Relaxed crystal structures

Nb3MoC4 (Pm-3m), relaxed in r2SCAN:
{"group": "Pm-3m", "cell": {"a": 4.451}, "sites": [["Mo", "1a", 0, 0, 0], ["Nb", "3c", 0, 0.5, 0.5], ["C", "1b", 0.5, 0.5, 0.5], ["C", "3d", 0.5, 0, 0]]}

Nb4MoC5 (R-3m), relaxed in r2SCAN:
{"group": "R-3m", "cell": {"a": 3.151, "c": 38.59}, "sites": [["Mo", "3a", 0, 0, 0], ["Nb", "6c", 0, 0, 0.3991], ["Nb", "6c", 0, 0, 0.2004], ["C", "6c", 0, 0, 0.3012], ["C", "6c", 0, 0, 0.0991], ["C", "3b", 0, 0, 0.5]]}

Nb4VC5 (I4/m), relaxed in r2SCAN:
{"group": "I4/m", "cell": {"a": 7.01, "c": 4.439}, "sites": [["V", "2a", 0, 0, 0], ["Nb", "8h", 0.2015, 0.3973, 0], ["C", "2b", 0, 0, 0.5], ["C", "8h", 0.2959, 0.0988, 0]]}
